Relaxed structures from a DFT study of the reaction Ga(CH3)3(g) → Ga(CH3)2* + CH3* (dissociative adsorption; Ga(CH3)2 goes to the As atom and CH3 to the Al atom) at two bonded surface atoms (bare Al and bare As) on clean AlAs(110)

They can include metastable forms and reference structures, such as a clean host or a free molecule. Learned potentials proposed many of the starting structures, and made any amorphous part.

A slab (Al30As30C3GaH21), relaxed in r2SCAN+rVV10 with the first 24 atoms held:
85
Lattice="12.0183 0 0 0 11.331 0 0 0 27.5" pbc="T T F"
H 0 0.912 6
H 4.006 0.912 6
H 8.012 0.912 6
H 2.003 3.366 6.041
H 6.009 3.366 6.041
H 10.015 3.366 6.041
H 0 6.578 6
H 4.006 6.578 6
H 8.012 6.578 6
H 2.003 9.031 6.041
H 6.009 9.031 6.041
H 10.015 9.031 6.041
Al 0 0 7.29
Al 4.006 0 7.29
Al 8.012 0 7.29
As 2.003 4.249 7.29
As 6.009 4.249 7.29
As 10.015 4.249 7.29
Al 0 5.665 7.29
Al 4.006 5.665 7.29
Al 8.012 5.665 7.29
As 2.003 9.915 7.29
As 6.009 9.915 7.29
As 10.015 9.915 7.29
As 0 1.346 9.324
As 4.006 1.338 9.321
As 8.011 1.348 9.318
Al 2.008 2.753 9.26
Al 6.004 2.756 9.263
Al 10.013 2.757 9.265
As 4.007 7.018 9.311
As 8.014 7.011 9.317
As 12.016 7.015 9.311
Al 2.001 8.432 9.27
Al 6.014 8.433 9.273
Al 10.013 8.433 9.27
As 6.011 4.148 11.3
As 10.009 4.141 11.306
As 2.004 4.163 11.289
Al 4.018 5.584 11.274
Al 8.009 5.583 11.288
Al 12.005 5.572 11.268
As 2.004 9.828 11.295
As 6.016 9.835 11.296
As 10.011 9.837 11.297
Al 0.003 11.255 11.305
Al 4.01 11.254 11.309
Al 8.01 11.269 11.304
As 4.019 7.071 13.24
As 12.012 7.05 13.233
As 0.003 1.333 13.346
As 4.021 1.283 13.329
As 8.005 1.355 13.333
Al 2.042 2.699 13.287
As 7.995 7.043 13.272
Al 5.974 2.756 13.364
Al 10.017 2.763 13.382
Al 2.004 8.478 13.383
Al 6.009 8.513 13.4
Al 10 8.463 13.366
Al 8.016 5.217 14.83
Al 4.135 5.292 14.821
Al 11.899 5.269 14.813
Al 0.026 10.769 14.886
Al 7.986 10.813 14.887
As 2.014 4.202 15.311
Al 3.995 11.086 15.307
As 6.034 4.022 15.514
As 9.995 4.017 15.529
As 2.011 9.609 15.507
As 10.005 9.649 15.511
As 5.999 9.665 15.54
H 2.707 1.403 16.267
H 11.978 1.642 16.723
C 3.643 1.094 16.761
H 4.39 1.888 16.788
Ga 2.041 2.925 17.471
H 3.458 0.642 17.735
C 0.407 1.867 17.695
H 0.631 0.934 18.215
H 11.679 2.417 18.27
H 4.137 4.084 18.336
C 3.171 3.832 18.772
H 2.686 4.754 19.101
H 3.333 3.197 19.644

A slab (Al30As30C3GaH21), relaxed in r2SCAN+rVV10 with the first 24 atoms held:
85
Lattice="12.0183 0 0 0 11.331 0 0 0 27.5" pbc="T T F"
H 0 0.912 6
H 4.006 0.912 6
H 8.012 0.912 6
H 2.003 3.366 6.041
H 6.009 3.366 6.041
H 10.015 3.366 6.041
H 0 6.578 6
H 4.006 6.578 6
H 8.012 6.578 6
H 2.003 9.031 6.041
H 6.009 9.031 6.041
H 10.015 9.031 6.041
Al 0 0 7.29
Al 4.006 0 7.29
Al 8.012 0 7.29
As 2.003 4.249 7.29
As 6.009 4.249 7.29
As 10.015 4.249 7.29
Al 0 5.665 7.29
Al 4.006 5.665 7.29
Al 8.012 5.665 7.29
As 2.003 9.915 7.29
As 6.009 9.915 7.29
As 10.015 9.915 7.29
As 0 1.346 9.324
As 4.007 1.338 9.321
As 8.011 1.348 9.318
Al 2.009 2.753 9.26
Al 6.005 2.756 9.264
Al 10.014 2.757 9.265
As 4.007 7.018 9.311
As 8.014 7.011 9.316
As 12.016 7.015 9.311
Al 2.002 8.432 9.27
Al 6.014 8.432 9.272
Al 10.013 8.433 9.271
As 6.012 4.149 11.3
As 10.01 4.142 11.306
As 2.005 4.163 11.289
Al 4.019 5.584 11.274
Al 8.011 5.583 11.288
Al 12.006 5.573 11.269
As 2.004 9.827 11.295
As 6.016 9.834 11.296
As 10.011 9.837 11.297
Al 0.004 11.254 11.305
Al 4.011 11.254 11.309
Al 8.009 11.268 11.304
As 4.019 7.069 13.242
As 12.014 7.05 13.235
As 0.003 1.333 13.344
As 4.021 1.283 13.328
As 8.005 1.354 13.333
Al 2.041 2.699 13.286
As 7.997 7.043 13.272
Al 5.975 2.756 13.364
Al 10.017 2.762 13.381
Al 2.005 8.48 13.384
Al 6.01 8.512 13.4
Al 10.002 8.463 13.368
Al 8.015 5.217 14.831
Al 4.133 5.289 14.822
Al 11.898 5.267 14.813
Al 0.029 10.773 14.89
Al 7.989 10.813 14.887
As 2.012 4.198 15.312
Al 4.001 11.086 15.306
As 6.033 4.021 15.515
As 9.993 4.017 15.529
As 2.014 9.612 15.508
As 6.004 9.664 15.539
As 10.009 9.651 15.514
H 2.715 1.401 16.264
H 11.925 1.683 16.693
C 3.651 1.095 16.76
H 4.392 1.893 16.788
Ga 2.023 2.902 17.462
H 3.468 0.644 17.735
C 0.398 1.824 17.659
H 0.647 0.85 18.086
H 11.696 2.318 18.314
H 4.109 4.055 18.355
C 3.134 3.811 18.778
H 2.651 4.738 19.094
H 3.279 3.18 19.656
